Relaxed structures from a DFT study of a stack of HfO2 on In-terminated InP(001)

They can include metastable forms and reference structures, such as a clean host or a free molecule. Learned potentials proposed many of the starting structures, and made any amorphous part.

A periodic cell (H2Hf40In48O91P40), relaxed in r2SCAN:
221
Lattice="11.8136 0 0 0 11.8136 0 -0.8021 0.7051 27.9106" pbc="T T T"
O 1.331 1.617 0.223
In 9.143 5.592 0.166
In 11.67 8.822 0.234
In 5.271 9.26 0.237
H 9.58 10.473 0.228
In 8.757 0.167 0.602
In 11.533 3.119 0.736
In 2.725 0.131 1.138
P 7.156 4.503 1.497
P 10.035 7.488 1.642
P 4.004 7.552 1.632
P 1.32 4.841 1.657
P 6.925 10.547 1.747
P 4.306 1.918 1.846
P 1.035 10.358 1.982
P 10.012 1.701 2.143
In 5.635 6.061 2.987
In 8.462 9.007 3.095
In 2.635 3.336 3.226
In 11.548 6.079 3.211
In 5.594 0.207 3.317
In 2.642 8.919 3.336
In 8.418 3.213 3.353
In 11.491 0.139 3.465
P 7.037 7.512 4.608
P 1.243 1.71 4.714
P 4.196 4.711 4.681
P 10.004 4.664 4.728
P 9.931 10.411 4.719
P 4.084 10.513 4.744
P 7.041 1.661 4.818
P 1.129 7.521 4.797
In 2.63 0.196 6.232
In 11.487 3.132 6.169
In 5.554 3.182 6.214
In 2.677 6.09 6.215
In 8.508 6.112 6.191
In 5.598 9.002 6.152
In 11.459 9.026 6.226
In 8.547 11.952 6.216
P 1.15 4.618 7.644
P 10.041 1.619 7.67
P 4.095 1.698 7.685
P 7.045 4.63 7.701
P 4.118 7.581 7.7
P 9.988 7.556 7.688
P 1.124 10.53 7.685
P 7.076 10.458 7.664
In 8.544 3.108 9.118
In 2.599 3.17 9.148
In 11.494 6.091 9.138
In 5.6 11.988 9.067
In 5.564 6.094 9.203
In 2.597 9.044 9.161
In 8.548 9.015 9.194
In 11.483 11.972 9.221
P 7.07 1.601 10.58
P 1.143 1.712 10.642
P 10.021 4.591 10.578
P 4.118 10.557 10.552
P 4.008 4.663 10.674
P 7.077 7.542 10.67
P 1.112 7.575 10.654
P 10.063 10.419 10.708
In 5.522 3.083 11.966
In 5.573 9.091 12.033
In 2.67 12.042 12.023
In -0.268 3.257 12.125
In 8.568 6.011 12.11
In 8.529 11.905 12.072
In 2.505 6.133 12.229
In -0.344 8.912 12.315
P 9.994 1.689 13.426
P 6.981 4.515 13.441
P 1.307 10.538 13.512
P 4.147 1.648 13.595
P 4.092 7.713 13.55
P 7.022 10.494 13.589
P 9.977 7.33 13.741
P 0.94 4.777 13.78
In 2.817 3.437 14.749
In 11.358 11.877 14.697
In 8.314 2.903 14.848
In 5.614 6.133 14.793
In 8.398 8.889 14.998
In 2.96 9.389 15.098
In 5.757 12.119 15.086
O 10.176 10.198 15.17
O 3.982 5.073 15.597
In 11.012 6.01 15.785
O 7.228 1.494 15.933
O 9.492 4.321 15.883
O 7.087 7.173 15.882
O 4.468 10.627 16.03
H 2.124 8.947 16.532
O -0.397 7.947 16.726
O 2.504 3.086 16.804
O -0.189 11.832 16.759
Hf 10.71 9.869 17.049
O 0.954 5.656 17.133
O 8.616 9.049 17.155
Hf 3.131 5.121 17.435
O 5.06 1.165 17.592
O 6.995 3.632 17.691
Hf 8.926 4.096 17.785
O 2.998 7.126 17.846
O 6.817 11.247 17.785
O 9.107 2.054 17.911
O 10.256 5.769 17.916
Hf 7.189 7.407 17.869
O -0.048 2.831 17.958
Hf 4.836 10.867 17.963
Hf 7.103 1.528 18.147
Hf 3.391 2.024 18.239
Hf 0.978 7.559 18.226
O 4.395 3.861 18.349
O 5.822 8.813 18.269
O 0.584 9.554 18.344
O 9.749 11.138 18.317
Hf 10.925 1.087 18.381
O 5.465 6.316 18.356
O 2.929 11.792 18.422
Hf 0.07 4.56 18.801
O 7.843 5.611 18.937
Hf 8.105 10.186 19.025
O 2.043 4.86 19.211
Hf 5.984 4.571 19.444
Hf 4.247 7.673 19.421
O 8.501 7.988 19.399
O 3.982 9.782 19.536
O 9.925 4.161 19.604
O 0.451 11.907 19.615
Hf 1.867 10.446 19.676
O 6.297 2.593 19.84
O -0.213 6.861 19.877
O 2.142 8.189 19.948
O 7.725 12.277 19.896
Hf 9.517 6.339 20.011
O 3.081 2.482 20.155
O 10.396 1.501 20.512
O 4.154 5.625 20.506
O 6.798 9.823 20.626
O 9.5 10.137 20.607
O 5.003 12.115 20.66
O 0.312 4.064 20.788
Hf 2.318 4.306 21.167
O 0.542 9.9 21.344
Hf 10.954 11.481 21.254
Hf 6.768 1.409 21.404
O 4.851 8.007 21.382
Hf 4.972 10.226 21.432
Hf 10.243 3.297 21.472
O 6.495 5.001 21.482
O 2.832 11.095 21.493
O 9.305 5.229 21.729
Hf 0.987 7.797 21.714
Hf 3.384 1.264 21.762
O 8.241 2.747 22.044
Hf 8.21 9.903 22.12
O 1.978 2.683 22.318
Hf 5.015 6.139 22.33
O 1.826 5.984 22.36
O 5.012 2.105 22.528
O 8.212 7.98 22.5
O 6.718 11.414 22.607
O 0.436 12.272 22.615
O 9.67 11.226 22.838
O -0.473 7.717 22.937
O 2.297 8.758 22.98
O 3.921 4.534 23.072
O -0.605 3.396 23.249
Hf 7.863 4.621 23.158
Hf 1.628 10.689 23.262
O 4.619 10.195 23.416
O 2.737 0.756 23.754
Hf 0.762 2.069 23.913
O 6.523 6.07 23.853
O 4.031 6.804 24.129
O 6.562 3.281 24.336
O 9.091 5.953 24.311
O 8.043 9.851 24.262
O -0.059 10.021 24.295
Hf 4.616 3.005 24.407
Hf 2.224 5.671 24.404
Hf 8.048 7.752 24.483
O 8.971 3.442 24.577
Hf 6.251 10.89 24.612
O 10.839 0.917 24.745
O 2.186 3.591 24.687
O 0.185 5.901 24.802
O 5.997 8.477 24.768
Hf 3.733 8.811 24.779
Hf 9.883 10.804 24.808
O 5.229 0.911 24.933
Hf -0.115 8.042 24.906
O 2.454 10.371 25.121
Hf 10.431 4.672 25.176
O 1.963 7.606 25.281
O 7.959 12.036 25.275
O 9.798 8.576 25.392
Hf 7.827 2.153 25.605
Hf 5.495 6.556 25.711
Hf 3.404 12.09 25.774
O 1.433 1.223 25.91
O -0.074 3.234 25.867
O 4.972 4.624 25.955
O 4.833 10.438 26.093
O 3.72 2.385 26.392
O 7.348 6.879 26.385
Hf -0.612 1.198 26.64
O 4.18 7.787 26.649
Hf 1.852 3.273 26.678
O 2.235 5.231 26.684
O 10.676 11.072 26.749
O 9.41 2.021 26.961
O 9.801 5.049 27.126
O 0.2 8.202 27.065
O 6.744 2.264 27.299
In 2.002 7.173 27.502
O 3.131 11.586 27.742
In 5.125 3.477 27.807

A periodic cell (H2Hf40In48O91P40), relaxed in HSE06:
221
Lattice="11.8136 0 0 0 11.8136 0 -0.8021 0.7051 27.9106" pbc="T T T"
O 1.337 1.631 0.222
In 9.132 5.609 0.188
In 11.713 8.832 0.248
H 9.528 10.495 0.19
In 5.283 9.332 0.276
In 8.745 0.185 0.622
In 11.551 3.139 0.771
In 2.728 0.158 1.154
P 7.167 4.498 1.523
P 10.06 7.502 1.647
P 4.033 7.569 1.621
P 1.34 4.845 1.686
P 6.942 10.565 1.797
P 4.321 1.921 1.874
P 1.056 10.371 2.001
P 10.028 1.702 2.149
In 5.647 6.069 2.992
In 8.485 9.005 3.111
In 2.649 3.338 3.249
In 11.56 6.087 3.222
In 2.666 8.921 3.333
In 5.601 0.22 3.352
In 8.439 3.212 3.365
In 11.5 0.142 3.478
P 7.05 7.514 4.613
P 1.251 1.71 4.725
P 4.21 4.72 4.688
P 10.021 4.667 4.734
P 9.945 10.416 4.732
P 7.059 1.671 4.833
P 1.148 7.529 4.796
P 4.093 10.513 4.755
In 2.638 0.194 6.236
In 11.499 3.136 6.174
In 5.567 3.19 6.219
In 2.687 6.095 6.217
In 8.52 6.111 6.191
In 5.61 9.003 6.155
In 11.476 9.027 6.226
In 8.557 11.955 6.225
P 1.161 4.622 7.643
P 10.053 1.622 7.671
P 4.105 1.699 7.68
P 7.06 4.633 7.701
P 4.129 7.583 7.698
P 10.002 7.554 7.682
P 1.136 10.529 7.686
P 7.085 10.46 7.664
In 8.556 3.109 9.115
In 2.608 3.169 9.14
In 11.499 6.088 9.134
In 5.605 11.989 9.061
In 5.575 6.096 9.194
In 2.607 9.043 9.157
In 8.56 9.012 9.182
In 11.493 11.971 9.213
P 4.124 10.557 10.546
P 7.078 1.602 10.566
P 1.149 1.711 10.629
P 10.032 4.588 10.576
P 1.118 7.573 10.644
P 4.018 4.664 10.657
P 7.092 7.539 10.656
P 10.074 10.415 10.694
In 5.531 3.087 11.944
In 5.585 9.084 12.01
In 8.538 11.902 12.047
In 2.669 12.043 12.009
In -0.26 3.247 12.118
In 8.574 6.006 12.102
In 2.511 6.127 12.208
In -0.337 8.906 12.3
P 9.995 1.677 13.412
P 6.983 4.513 13.423
P 4.1 7.71 13.519
P 1.304 10.542 13.496
P 4.153 1.652 13.564
P 7.039 10.481 13.56
P 9.981 7.327 13.733
P 0.956 4.768 13.759
In 2.834 3.435 14.736
In 11.344 11.859 14.689
In 8.307 2.89 14.826
In 5.61 6.129 14.771
In 8.399 8.882 14.992
In 5.767 12.109 15.031
In 2.975 9.396 15.058
O 10.176 10.18 15.165
O 3.986 5.075 15.587
In 11.003 6.008 15.779
O 7.194 1.504 15.91
O 9.473 4.304 15.866
O 7.061 7.17 15.874
O 4.47 10.649 15.995
H 2.164 8.927 16.495
O -0.405 7.937 16.727
O -0.221 11.828 16.746
O 2.514 3.076 16.784
Hf 10.705 9.862 17.046
O 0.945 5.648 17.123
O 8.602 9.046 17.142
Hf 3.109 5.108 17.417
O 5.049 1.157 17.618
O 6.988 3.622 17.705
Hf 8.919 4.083 17.77
O 6.803 11.244 17.787
O 9.091 2.042 17.899
O 10.256 5.744 17.89
O 2.987 7.108 17.852
Hf 7.178 7.415 17.858
Hf 4.824 10.863 17.938
O -0.064 2.815 17.954
Hf 7.083 1.524 18.146
Hf 3.385 2.025 18.242
Hf 0.969 7.553 18.221
O 4.384 3.869 18.343
O 5.804 8.818 18.254
O 0.598 9.548 18.319
O 9.743 11.119 18.316
Hf 10.902 1.078 18.379
O 5.473 6.33 18.392
O 2.923 11.791 18.417
Hf 0.063 4.547 18.789
O 7.845 5.61 18.907
Hf 8.09 10.191 19.035
O 2.034 4.832 19.194
Hf 5.979 4.567 19.438
Hf 4.237 7.676 19.419
O 8.493 7.984 19.388
O 3.976 9.786 19.531
O 9.917 4.159 19.59
O 0.428 11.889 19.609
Hf 1.859 10.446 19.672
O 6.284 2.589 19.845
O -0.223 6.848 19.854
O 2.129 8.192 19.941
O 7.703 12.279 19.891
Hf 9.509 6.325 19.988
O 3.076 2.471 20.159
O 10.387 1.493 20.51
O 4.133 5.612 20.519
O 6.787 9.824 20.638
O 9.475 10.149 20.616
O 4.997 12.117 20.701
O 0.303 4.059 20.773
Hf 2.307 4.299 21.155
O 0.539 9.898 21.343
Hf 10.946 11.475 21.257
Hf 6.752 1.41 21.409
O 4.838 8 21.372
Hf 4.96 10.22 21.434
Hf 10.233 3.295 21.463
O 6.489 5.011 21.476
O 2.824 11.096 21.494
O 9.298 5.23 21.714
Hf 1 7.801 21.722
Hf 3.381 1.265 21.776
O 8.233 2.755 22.046
Hf 8.198 9.909 22.14
O 1.976 2.686 22.32
Hf 5.006 6.132 22.33
O 1.825 5.978 22.357
O 5.004 2.113 22.543
O 8.194 7.994 22.528
O 6.725 11.421 22.622
O 0.427 12.267 22.615
O -0.449 7.724 22.95
O 9.678 11.197 22.853
O 2.303 8.764 22.973
O 3.926 4.536 23.1
O -0.617 3.372 23.229
Hf 7.864 4.624 23.157
Hf 1.618 10.688 23.264
O 4.636 10.18 23.424
O 2.718 0.748 23.755
Hf 0.75 2.069 23.906
O 6.516 6.062 23.856
O 4.027 6.802 24.128
O 6.569 3.275 24.349
O 9.082 5.955 24.319
O 8.029 9.857 24.288
O -0.057 10.023 24.317
Hf 4.624 3.013 24.422
Hf 2.214 5.674 24.402
Hf 8.04 7.756 24.501
O 8.971 3.459 24.587
Hf 6.242 10.905 24.625
O 2.17 3.596 24.684
O 10.835 0.907 24.758
O 0.17 5.901 24.819
O 5.989 8.463 24.795
Hf 3.737 8.804 24.788
Hf 9.881 10.802 24.826
O 5.201 0.909 24.939
Hf -0.114 8.044 24.917
O 2.462 10.371 25.116
Hf 10.414 4.688 25.215
O 1.956 7.606 25.265
O 7.948 12.052 25.274
O 9.796 8.581 25.395
Hf 7.84 2.163 25.62
Hf 5.492 6.545 25.711
Hf 3.386 12.093 25.778
O 1.426 1.232 25.912
O -0.085 3.232 25.859
O 4.982 4.612 25.987
O 4.831 10.441 26.119
O 3.709 2.393 26.401
O 7.341 6.87 26.403
Hf -0.616 1.209 26.646
O 4.157 7.753 26.638
Hf 1.844 3.281 26.663
O 2.224 5.24 26.682
O 10.668 11.079 26.775
O 9.412 2.037 26.969
O 0.227 8.21 27.08
O 9.801 5.06 27.166
O 6.744 2.261 27.312
In 2.032 7.183 27.489
In 5.132 3.471 27.824
O 3.122 11.611 27.755
